Relaxed structures from a DFT study of a regular O atom near the interface of amorphous Al2O3 on amorphous In3GaZn2O8

They can include metastable forms and reference structures, such as a clean host or a free molecule. Learned potentials proposed many of the starting structures, and made any amorphous part.

A reaction's end (Al52Ga10HIn30O158Zn20, charge +1), relaxed in r2SCAN:
271
Lattice="11 0 0 0 11 0 0 0 26.1985" pbc="T T T"
O 0.35 10.059 0.2
O 7.555 9.46 0.255
In 8.25 3.507 0.411
In 2.569 3.745 0.642
Zn 6.936 0.239 0.737
O 5.574 7.159 0.664
Zn 3.598 0.357 0.763
O 9.263 5.151 1.04
In 9.426 9.084 1.041
Ga 5.752 5.264 1.074
In 3.493 7.465 1.092
O 6.003 3.177 1.184
O 1.336 7.738 1.158
O 3.866 5.226 1.413
In 0.112 6.04 1.411
Zn -0.001 2.465 1.64
O 3.299 9.697 1.74
O 9.128 2.256 1.807
O 3.338 2.051 1.925
Zn 1.361 9.702 1.94
O 1.053 3.982 2.282
O 5.95 0.14 2.414
O 9.471 7.494 2.412
O 0.891 0.822 2.528
O 8.949 10.505 2.537
Zn 8.499 5.717 2.733
In 5.369 2.099 2.831
O 6.566 5.611 2.784
O 3.882 7.281 3.171
Zn 4.077 5.24 3.402
Ga 10.401 0.116 3.475
Ga 2.35 1.567 3.452
Zn 8.805 2.685 3.635
O 0.574 6.519 3.642
O 0.294 9.456 3.644
In 4.256 9.452 3.593
O 6.167 8.854 4.005
In 7.362 10.528 3.983
O 4.757 3.605 4.149
O 9.427 4.473 4.076
Ga 10.212 7.761 4.131
O 7.109 1.864 4.213
O 3.556 0.394 4.271
In 0.662 4.446 4.319
Zn 2.299 7.144 4.341
O 10.093 1.491 4.607
In 6.455 6.906 4.562
O 1.801 2.598 4.882
O 2.677 5.304 4.854
O 8.571 7.2 5.022
O 2.957 8.753 5.264
Zn 1.185 9.522 5.407
In 6.264 3.232 5.6
O 8.785 10.189 5.582
H 6.511 0.914 5.686
O 6.936 5.173 5.772
O 6.151 0.05 5.933
O 10.855 8.14 5.926
Zn 4.134 0.501 6.109
In 9.042 4.997 6.121
In 3.126 3.916 6.248
O 0.187 4.884 6.325
O 5.184 7.025 6.28
In 9.208 1.059 6.469
Zn 1.155 1.627 6.497
O 4.585 2.371 6.556
O 8.064 2.943 6.72
In 8.877 8.425 6.88
O 1.121 10.705 6.889
Zn 0.416 6.614 7.089
In 3.881 8.286 7.183
O 10.593 2.168 7.436
Zn 5.887 5.652 7.409
O 2.168 2.781 7.738
O 9.398 6.44 7.684
O 4.242 10.34 7.685
O 1.802 7.798 7.892
O 4.205 4.719 8.052
O 7.183 8.719 8.084
In 6.413 10.706 8.093
Ga 0.929 9.497 8.244
O 8.359 0.538 8.334
In 4.036 2.526 8.695
In 7.784 2.779 8.838
O 10.172 9.162 8.805
O 5.967 1.69 8.88
O 6.839 4.845 8.919
In 0.391 3.031 9.11
Zn 8.653 5.603 9.283
O 4.389 8.055 9.287
O 9.44 3.845 9.702
Zn 2.284 7.516 9.849
O 1.8 9.657 9.87
In 3.932 10.116 9.935
O 3.263 1.098 10.034
In 9.267 0.047 10.147
In 4.825 5.19 10.074
In 6.58 8.188 10.058
O 6.068 10.248 10.234
O 10.855 1.317 10.298
O 1.863 3.733 10.374
O 8.518 7.19 10.443
Ga 10.169 8.044 10.359
O 0.537 6.889 10.608
Zn 1.483 0.439 10.686
O 4.664 3.229 10.696
O 7.967 1.648 10.837
Zn 5.979 1.599 10.922
O 3.212 6.302 11.057
O 6.02 6.455 11.198
O 9.852 9.513 11.518
Ga 3.025 2.718 11.553
In 1.445 5.286 11.847
In 9.227 2.921 11.863
O 3.726 9.521 12.032
Zn 7.901 6.339 12.165
O 2.086 1.287 12.325
In 4.49 7.454 12.326
O 10.848 3.984 12.405
O 7.943 4.486 12.585
O 6.263 8.587 12.614
O 5.291 1.234 12.68
O 2.929 4.061 12.825
Zn 5.498 10.349 12.813
O 10.005 1.375 13.279
Ga 9.912 8.96 13.301
O 8.693 7.556 13.489
Ga 0.822 1.427 13.609
O 0.614 8.365 13.715
In 2.44 9.46 13.658
O 0.909 5.652 14.001
O 3.388 7.522 14.011
Al 10.948 4.215 14.137
Ga 5.873 2.053 14.198
O 5.673 3.894 14.24
Al 7.522 4.198 14.279
O 7.691 2.392 14.449
Zn 3.827 4.461 14.38
In 7.121 8.49 14.566
O 1.295 10.942 14.585
O 0.921 2.877 14.726
O 6.323 10.428 14.665
O 9.395 9.912 14.818
Al 0.741 7.077 14.937
O 9.427 4.493 14.996
In 9.13 1.062 15.208
O 7.267 5.7 15.334
O 3.051 9.382 15.722
O 10.197 7.244 15.844
O 5.228 1.562 15.917
O 4.034 5.762 15.901
Al 8.958 5.96 15.94
Al 3.626 7.63 15.861
O 5.607 7.677 15.926
O 1.905 6.881 16.216
Al 6.125 0.052 16.282
O 2.996 3.521 16.272
Al 9.753 8.947 16.309
Al 1.808 10.521 16.281
Al 5.757 5.846 16.38
Al 1.212 2.64 16.488
O 8.066 8.453 16.614
O 10.373 2.058 16.676
Al 2.36 5.189 16.692
O 7.808 0.387 16.784
O 2.041 1.145 16.883
Al 4.527 2.862 16.95
O 0.269 9.716 16.941
O 0.632 4.31 17.032
O 5.725 4.174 17.209
Al 9.762 3.57 17.398
O 5.479 9.842 17.391
O 8.871 5.152 17.515
Al 6.522 8.273 17.483
O 8.024 2.877 17.825
O 3.838 7.753 17.861
O 6.6 6.41 17.956
Al 7.248 4.452 18.109
O 2.573 10.262 18.219
Al 7.897 1.221 18.34
Al 4.07 9.408 18.346
O 2.532 5.304 18.447
O 4.192 2.036 18.451
Al 2.527 1.143 18.714
Al 0.814 9.625 18.679
O 1.413 2.581 18.821
Al 2.689 6.966 18.947
Al 1.09 4.379 19.084
O 6.449 0.615 19.17
O 10.177 3.498 19.187
O 1.309 8.007 19.167
O 6.802 8.56 19.242
O 10.131 9.101 19.281
O 9.309 0.89 19.365
O 0.018 5.762 19.446
Al 10.867 1.86 19.547
O 0.767 0.213 19.568
Al 7.19 6.827 19.684
O 7.476 4.757 19.865
Al 10.641 7.447 19.911
Al 5.055 1.57 19.967
Al 9.411 5.049 19.957
O 8.9 6.821 20.036
O 4.509 9.385 20.142
Al 6.358 10.018 20.286
Al 9.457 10.364 20.269
O 3.329 0.907 20.406
O 3.404 6.801 20.549
O 1.812 4.331 20.909
O 5.908 6.419 20.869
O 5.885 2.864 20.967
O 7.947 10.228 21.075
O 0.415 1.912 21.288
Al 6.112 4.667 21.317
Al 4.801 7.794 21.288
O 5.544 0.394 21.396
Al 0.93 0.199 21.464
Al 3.772 10.511 21.484
O 9.814 4.646 21.637
Al 2.919 5.517 21.647
O 0.127 7.438 21.627
O 2.059 9.84 21.559
O 10.387 10.416 21.749
O 6.136 8.81 21.981
Al 1.352 3.108 22.092
O 4.341 4.603 22.219
Al 6.478 1.712 22.296
Al 1.677 8.162 22.389
Al 0.09 5.761 22.525
O 3.602 8.269 22.588
O 8.145 2.294 22.685
Al 7.532 9.583 22.66
O 7.155 4.862 22.834
O 1.863 6.313 22.816
O 2.744 2.422 23.009
Al 8.79 4.091 22.973
O 0.617 4.046 23.344
O 3.951 10.916 23.308
Al 10.425 10.003 23.442
O 0.986 0.424 23.456
Al 4.12 3.416 23.518
O 8.95 8.9 23.486
O 7.014 0.089 23.584
O 5.568 2.403 23.694
O 9.804 5.879 23.782
Al 2.623 0.871 23.887
O 0.72 8.808 23.862
O 4.972 6.426 24.14
Al 8.503 1.484 24.249
Al 4.117 7.902 24.212
Al 6.521 5.748 24.251
Al 5.387 10.793 24.346
Al 9.219 7.371 24.416
O 9.798 0.316 24.585
O 9.303 3.364 24.606
O 5.359 9.091 24.833
O 7.529 7.096 24.864
Al 0.031 3.86 24.97
O 3.993 3.392 25.308
Al 0.498 0.62 25.369
O 2.796 8.054 25.352
O 2.32 0.671 25.573
Al 5.67 2.596 25.599
O 6.567 4.586 25.595
Al 1.004 8.403 25.613
O 7.445 1.783 25.659
O 5.17 0.763 25.829
O 10.255 7.739 25.798
Al 6.522 8.198 25.839
O 0.382 2.337 25.891
O 1.007 4.948 25.974

A reaction's end (Al52Ga10HIn30O158Zn20, charge +1), relaxed in r2SCAN:
271
Lattice="11 0 0 0 11 0 0 0 26.1985" pbc="T T T"
O 0.36 10.108 0.202
In 8.292 3.491 0.32
O 7.52 9.436 0.257
In 2.525 3.746 0.602
O 5.561 7.101 0.618
Zn 6.886 0.19 0.827
Zn 3.561 0.344 0.768
O 9.232 5.173 1.006
Ga 5.724 5.213 1.054
In 3.485 7.441 1.109
In 9.378 9.12 1.119
O 5.95 3.167 1.161
O 1.333 7.748 1.186
O 3.843 5.192 1.424
In 0.093 6.044 1.441
Zn 0.036 2.485 1.578
O 9.174 2.245 1.712
O 3.269 9.689 1.754
O 3.286 2.048 1.907
Zn 1.328 9.714 1.951
O 1.022 4.015 2.284
O 5.828 0.097 2.459
O 0.845 0.82 2.526
O 9.403 7.49 2.45
O 8.822 10.538 2.582
Zn 8.427 5.715 2.688
In 5.308 2.107 2.804
O 6.493 5.591 2.79
O 3.946 7.259 3.174
Ga 2.32 1.538 3.438
Zn 4.106 5.181 3.406
Ga 10.324 0.134 3.455
Zn 8.859 2.75 3.522
O 0.209 9.464 3.622
In 4.272 9.48 3.588
O 0.553 6.532 3.652
O 7.149 1.982 3.935
O 9.414 4.524 4.029
Ga 10.156 7.743 4.151
O 6.136 8.925 4.223
In 7.246 10.695 4.154
O 3.552 0.422 4.302
O 4.661 3.496 4.259
In 0.62 4.457 4.338
Zn 2.314 7.127 4.289
O 10.024 1.494 4.612
In 6.386 6.893 4.585
O 1.741 2.575 4.845
O 2.649 5.293 4.838
O 8.506 7.136 5.07
O 2.957 8.717 5.225
Zn 1.176 9.473 5.339
In 6.34 2.899 5.622
O 8.76 10.132 5.632
O 6.794 5.006 5.727
O 10.832 8.116 5.916
O 6.311 0.513 5.979
Zn 4.271 0.57 6.098
In 3.208 3.783 6.053
In 8.919 5.061 6.059
O 5.202 7.011 6.344
Zn 1.118 1.543 6.438
O 0.061 4.833 6.356
In 9.111 1.033 6.451
O 8.175 2.977 6.732
O 4.595 2.437 6.789
O 1.288 10.644 6.809
In 8.863 8.423 6.922
Zn 0.393 6.586 7.07
In 3.867 8.285 7.165
Zn 5.8 5.504 7.365
O 10.62 1.768 7.594
O 2.033 2.891 7.559
O 4.29 10.331 7.631
O 9.373 6.47 7.674
O 1.796 7.79 7.892
H 5.397 2.121 7.974
In 6.425 10.696 7.961
O 7.211 8.751 8.223
Ga 0.973 9.522 8.207
O 4.153 4.865 8.266
O 8.319 0.541 8.358
O 5.98 1.772 8.722
In 7.835 2.81 8.83
O 10.215 9.201 8.798
In 0.262 3.18 8.911
O 6.88 4.837 8.915
In 3.453 2.998 9.049
Zn 8.625 5.701 9.273
O 4.289 8.126 9.352
O 9.432 3.937 9.659
Zn 2.439 7.308 9.764
O 1.746 9.928 9.815
In 3.856 10.176 9.864
In 9.393 0.084 10.048
O 1.794 3.865 10.098
O 3.331 1.226 10.193
In 5.109 5.172 10.188
In 6.698 8.395 10.242
O 5.969 10.455 10.204
O 10.787 1.548 10.427
Ga 10.312 8.077 10.358
O 8.635 7.253 10.475
O 0.694 6.932 10.615
Zn 1.446 0.668 10.682
Zn 6.008 1.494 10.796
O 7.957 1.671 10.787
O 4.819 3.209 10.778
O 3.36 6.175 11.124
O 6.147 6.572 11.258
O 9.926 9.567 11.495
In 9.331 2.892 11.775
In 1.586 5.133 11.778
Ga 3.536 2.304 11.973
O 3.702 9.58 12.022
Zn 8.032 6.316 12.146
In 4.503 7.54 12.272
O 10.908 4.01 12.371
O 2.134 1.104 12.455
O 7.989 4.456 12.505
O 6.292 8.769 12.508
O 5.104 1.363 12.712
O 2.966 3.821 12.842
Zn 5.362 10.431 12.837
O 10.002 1.408 13.299
Ga 9.926 8.996 13.267
O 8.676 7.612 13.455
In 2.392 9.498 13.634
Ga 0.811 1.394 13.66
O 0.607 8.34 13.678
O 1.053 5.593 14.018
O 3.426 7.573 13.977
Al 10.996 4.212 14.101
Ga 5.86 2.119 14.246
O 5.68 3.951 14.175
Al 7.558 4.214 14.205
Zn 3.815 4.517 14.344
O 7.669 2.407 14.45
In 7.127 8.57 14.517
O 6.26 10.496 14.627
O 1.182 10.889 14.642
O 0.911 2.859 14.749
O 9.367 9.921 14.792
O 9.445 4.527 14.886
Al 0.76 7.051 14.89
In 9.121 1.081 15.213
O 7.28 5.698 15.286
O 3.049 9.406 15.697
O 10.201 7.228 15.79
Al 3.631 7.655 15.825
O 5.192 1.594 15.924
O 4.035 5.777 15.861
Al 8.97 5.939 15.887
O 5.624 7.696 15.876
O 1.908 6.908 16.195
Al 6.088 0.076 16.274
O 2.97 3.538 16.286
Al 5.772 5.853 16.326
Al 9.758 8.931 16.268
Al 1.786 10.501 16.302
Al 1.198 2.641 16.516
O 8.065 8.48 16.581
O 10.352 2.059 16.698
Al 2.338 5.209 16.67
O 7.772 0.405 16.764
O 2.03 1.135 16.883
Al 4.494 2.891 16.967
O 0.246 9.691 16.959
O 0.604 4.314 17.054
O 5.718 4.185 17.18
Al 9.752 3.559 17.445
O 5.467 9.846 17.367
O 8.86 5.128 17.454
Al 6.529 8.28 17.452
O 8.007 2.867 17.848
O 3.845 7.754 17.835
O 6.609 6.414 17.919
Al 7.244 4.454 18.084
O 2.558 10.241 18.212
Al 7.88 1.205 18.343
Al 4.07 9.404 18.34
O 2.518 5.314 18.425
O 4.171 2.037 18.453
Al 2.503 1.124 18.716
Al 0.797 9.605 18.695
O 1.387 2.573 18.803
Al 2.698 6.969 18.93
Al 1.09 4.379 19.082
O 6.434 0.588 19.173
O 10.147 3.488 19.231
O 1.303 7.984 19.166
O 6.802 8.557 19.217
O 10.131 9.086 19.318
O 9.295 0.869 19.367
O 0.001 5.737 19.49
O 0.764 0.208 19.57
Al 10.852 1.847 19.553
Al 7.186 6.823 19.66
O 7.471 4.752 19.846
Al 10.639 7.433 19.934
Al 5.035 1.54 19.951
Al 9.397 5.04 20.023
O 8.89 6.813 20.047
O 4.505 9.369 20.135
Al 6.353 9.99 20.294
Al 9.446 10.352 20.288
O 3.327 0.873 20.395
O 3.418 6.788 20.526
O 5.907 6.406 20.845
O 5.877 2.846 20.932
O 1.833 4.306 20.875
O 7.937 10.207 21.093
O 0.406 1.91 21.288
Al 6.09 4.656 21.29
Al 4.796 7.772 21.285
O 5.532 0.368 21.405
Al 0.916 0.195 21.484
Al 3.756 10.475 21.496
Al 2.929 5.499 21.615
O 0.127 7.425 21.646
O 2.04 9.826 21.558
O 9.749 4.665 21.726
O 10.375 10.412 21.766
O 6.141 8.776 21.957
Al 1.372 3.096 22.078
O 4.343 4.574 22.183
Al 6.415 1.706 22.259
Al 1.679 8.154 22.403
Al 0.128 5.763 22.568
O 3.61 8.281 22.582
O 8.107 2.154 22.69
Al 7.542 9.505 22.661
O 7.138 4.787 22.806
O 1.91 6.318 22.79
Al 8.7 3.885 22.916
O 2.763 2.393 22.97
O 0.679 4.067 23.312
O 3.939 10.893 23.321
O 0.981 0.42 23.453
Al 4.115 3.404 23.504
O 8.97 8.855 23.485
Al 10.438 9.976 23.457
O 7.013 10.981 23.638
O 5.555 2.369 23.679
Al 2.618 0.871 23.891
O 0.731 8.793 23.883
O 10.088 5.947 23.98
O 4.993 6.398 24.069
Al 8.341 1.228 24.236
Al 6.536 5.706 24.229
Al 4.103 7.852 24.208
Al 5.358 10.736 24.376
Al 9.27 7.367 24.483
O 9.781 0.278 24.583
O 9.274 3.477 24.561
O 7.555 7.052 24.838
O 5.349 9.033 24.825
Al 10.972 4.058 24.91
O 3.981 3.385 25.284
Al 0.473 0.683 25.362
O 2.792 8.024 25.361
O 2.3 0.731 25.576
Al 5.651 2.574 25.599
O 6.556 4.543 25.567
O 7.418 1.741 25.66
Al 0.997 8.425 25.651
O 5.147 0.732 25.836
O 0.363 2.435 25.815
Al 6.528 8.149 25.822
O 10.227 7.825 25.883
O 1.022 5.019 25.982

A reaction's end (Al52Ga10HIn30O158Zn20, charge +1), relaxed in r2SCAN:
271
Lattice="11 0 0 0 11 0 0 0 26.1985" pbc="T T T"
O 7.526 9.482 0.246
O 0.329 10.082 0.205
In 8.238 3.529 0.374
In 2.54 3.752 0.621
O 5.535 7.166 0.62
Zn 6.911 0.244 0.796
Zn 3.587 0.343 0.763
O 9.223 5.2 0.975
Ga 5.714 5.271 1.035
O 5.958 3.205 1.143
In 3.466 7.464 1.103
In 9.393 9.137 1.058
O 1.317 7.744 1.162
O 3.834 5.225 1.41
In 0.087 6.041 1.411
Zn 0.042 2.448 1.611
O 9.177 2.251 1.691
O 3.267 9.68 1.738
O 3.283 2.047 1.9
Zn 1.33 9.726 1.948
O 1.035 3.995 2.276
O 5.833 0.124 2.424
O 9.449 7.515 2.386
O 0.855 0.81 2.547
O 8.847 10.536 2.566
O 6.512 5.637 2.743
Zn 8.434 5.776 2.654
In 5.315 2.135 2.779
O 3.952 7.258 3.18
Zn 4.074 5.179 3.4
Ga 10.321 0.122 3.488
Ga 2.326 1.56 3.452
Zn 8.859 2.758 3.503
O 0.563 6.529 3.623
O 0.237 9.465 3.625
In 4.272 9.483 3.567
O 7.154 1.992 3.911
O 9.424 4.543 3.957
Ga 10.187 7.765 4.094
In 7.258 10.72 4.119
O 4.674 3.529 4.206
O 6.136 8.952 4.215
O 3.528 0.393 4.274
In 0.624 4.45 4.322
Zn 2.31 7.134 4.289
In 6.344 6.907 4.527
O 10.048 1.541 4.585
O 2.626 5.301 4.848
O 1.762 2.591 4.878
O 8.498 7.165 4.966
O 2.946 8.727 5.22
Zn 1.175 9.498 5.362
In 6.326 2.883 5.604
O 8.84 10.202 5.553
O 6.795 5.011 5.66
In 8.894 5.111 5.946
O 10.823 8.122 5.884
Zn 4.308 0.514 6.034
O 6.343 0.505 5.959
In 3.178 3.861 6.145
O 0.018 4.854 6.315
O 5.171 6.973 6.293
In 9.175 1.084 6.446
Zn 1.192 1.567 6.479
O 4.553 2.382 6.618
O 8.156 2.987 6.709
In 8.842 8.462 6.802
O 1.247 10.645 6.862
Zn 0.362 6.591 7.042
In 3.872 8.279 7.131
Zn 5.83 5.483 7.308
O 10.664 1.899 7.557
O 9.305 6.507 7.59
O 4.302 10.325 7.61
O 2.168 2.804 7.702
O 1.772 7.759 7.869
O 7.181 8.779 8.033
In 6.432 10.775 7.97
O 4.178 4.718 8.09
H 9.893 4.167 8.165
Ga 0.943 9.48 8.219
O 8.354 0.586 8.35
In 4.024 2.552 8.703
In 7.779 2.797 8.799
O 10.187 9.2 8.815
O 5.964 1.718 8.894
O 6.845 4.797 8.912
In 0.565 2.829 9.149
O 9.659 4.04 9.106
Zn 8.497 5.778 9.165
O 4.374 8.069 9.257
Zn 2.272 7.501 9.821
O 1.828 9.626 9.851
In 3.956 10.136 9.855
O 3.24 1.101 10.012
In 6.55 8.235 9.97
In 9.338 0.072 10.079
In 4.804 5.203 10.066
O 6.073 10.286 10.216
O 10.934 1.271 10.42
O 1.894 3.721 10.417
O 8.499 7.245 10.427
Ga 10.171 8.074 10.36
O 0.514 6.889 10.613
O 4.674 3.242 10.726
Zn 1.546 0.34 10.784
O 8.054 1.814 10.768
Zn 6.014 1.596 10.877
O 3.186 6.298 11.054
O 6.01 6.504 11.13
O 9.847 9.544 11.518
Ga 3.059 2.731 11.591
In 1.396 5.27 11.828
O 3.726 9.55 12.005
Zn 7.862 6.409 12.148
In 9.051 2.777 12.274
In 4.47 7.478 12.283
O 2.155 1.284 12.373
O 10.751 3.905 12.403
O 5.371 1.235 12.647
O 7.885 4.556 12.604
O 6.245 8.569 12.651
Zn 5.51 10.342 12.77
O 2.899 4.074 12.861
Ga 9.912 8.992 13.299
O 10.05 1.242 13.362
O 8.695 7.583 13.488
Ga 0.873 1.43 13.641
O 0.616 8.396 13.709
In 2.462 9.466 13.658
O 0.841 5.676 13.927
O 3.397 7.526 13.996
Al 10.928 4.223 14.126
Ga 5.909 2.029 14.186
O 7.771 2.402 14.294
O 5.679 3.865 14.29
Al 7.484 4.256 14.296
Zn 3.837 4.477 14.387
In 7.122 8.511 14.578
O 1.326 10.939 14.603
O 0.899 2.892 14.742
O 6.338 10.466 14.659
O 9.389 9.899 14.845
Al 0.734 7.086 14.901
O 9.405 4.499 14.999
In 9.157 1.03 15.276
O 7.255 5.726 15.356
O 3.07 9.381 15.724
O 10.205 7.239 15.838
Al 3.628 7.632 15.848
O 5.265 1.585 15.912
O 4.04 5.769 15.903
Al 8.954 5.977 15.948
O 5.607 7.693 15.938
O 1.902 6.87 16.17
Al 6.122 0.056 16.288
O 2.994 3.531 16.277
Al 9.766 8.931 16.322
Al 1.828 10.515 16.295
Al 5.75 5.87 16.409
Al 1.216 2.652 16.513
O 8.074 8.444 16.627
O 10.377 2.065 16.705
Al 2.354 5.198 16.694
O 7.802 0.404 16.793
O 2.048 1.149 16.877
Al 4.532 2.877 16.947
O 0.276 9.716 16.943
O 0.62 4.329 17.021
O 5.723 4.19 17.223
Al 9.768 3.594 17.403
O 5.479 9.849 17.393
O 8.869 5.17 17.519
Al 6.527 8.284 17.493
O 8.023 2.892 17.81
O 3.826 7.753 17.856
O 6.597 6.423 17.971
Al 7.249 4.466 18.118
O 2.572 10.264 18.209
Al 4.068 9.407 18.345
Al 7.889 1.242 18.354
O 4.19 2.04 18.44
O 2.521 5.319 18.444
Al 2.522 1.149 18.711
Al 0.812 9.635 18.685
O 1.408 2.598 18.792
Al 2.686 6.975 18.957
Al 1.087 4.394 19.097
O 6.442 0.625 19.164
O 10.174 3.512 19.19
O 1.304 8.015 19.166
O 6.803 8.573 19.246
O 10.127 9.114 19.279
O 9.305 0.902 19.363
O 0.011 5.774 19.45
Al 10.863 1.871 19.535
O 0.771 0.232 19.554
Al 7.186 6.842 19.697
O 7.479 4.763 19.87
Al 10.636 7.46 19.917
Al 5.047 1.575 19.962
Al 9.407 5.062 19.969
O 8.896 6.834 20.042
O 4.501 9.388 20.136
Al 6.347 10.023 20.293
Al 9.445 10.374 20.269
O 3.324 0.912 20.395
O 3.403 6.806 20.553
O 1.812 4.337 20.899
O 5.902 6.425 20.87
O 5.881 2.868 20.956
O 7.937 10.244 21.076
O 0.41 1.929 21.272
Al 6.101 4.67 21.315
Al 4.794 7.797 21.301
O 5.535 0.399 21.386
Al 0.92 0.217 21.468
O 2.044 9.851 21.543
Al 3.76 10.512 21.48
O 9.807 4.657 21.645
Al 2.913 5.524 21.649
O 0.118 7.453 21.631
O 10.379 10.429 21.742
O 6.133 8.819 21.969
Al 1.343 3.119 22.088
O 4.333 4.601 22.203
Al 6.468 1.712 22.289
Al 1.668 8.18 22.392
Al 0.082 5.78 22.539
O 3.589 8.299 22.584
O 8.133 2.292 22.679
Al 7.524 9.592 22.661
O 7.15 4.866 22.822
O 1.859 6.329 22.811
O 2.735 2.426 22.994
Al 8.774 4.078 22.964
O 0.62 4.07 23.335
O 3.946 10.93 23.295
O 0.979 0.442 23.435
Al 10.414 10.011 23.437
Al 4.108 3.419 23.505
O 8.943 8.91 23.477
O 7.004 0.097 23.578
O 5.552 2.403 23.68
O 9.807 5.901 23.797
Al 2.617 0.877 23.879
O 0.713 8.827 23.863
O 4.962 6.445 24.079
Al 8.482 1.479 24.25
Al 6.511 5.77 24.227
Al 4.097 7.913 24.211
Al 5.375 10.806 24.347
Al 9.208 7.389 24.429
O 9.794 0.327 24.576
O 9.304 3.364 24.589
O 7.51 7.119 24.845
O 5.34 9.103 24.818
Al 0.025 3.881 24.958
O 3.972 3.401 25.288
Al 0.496 0.627 25.358
O 2.776 8.052 25.351
O 2.315 0.635 25.558
Al 5.649 2.596 25.584
O 6.551 4.607 25.565
Al 0.984 8.418 25.623
O 7.419 1.792 25.652
O 5.151 0.771 25.826
O 10.229 7.785 25.805
Al 6.503 8.216 25.826
O 0.431 2.357 25.852
O 0.988 4.973 25.965
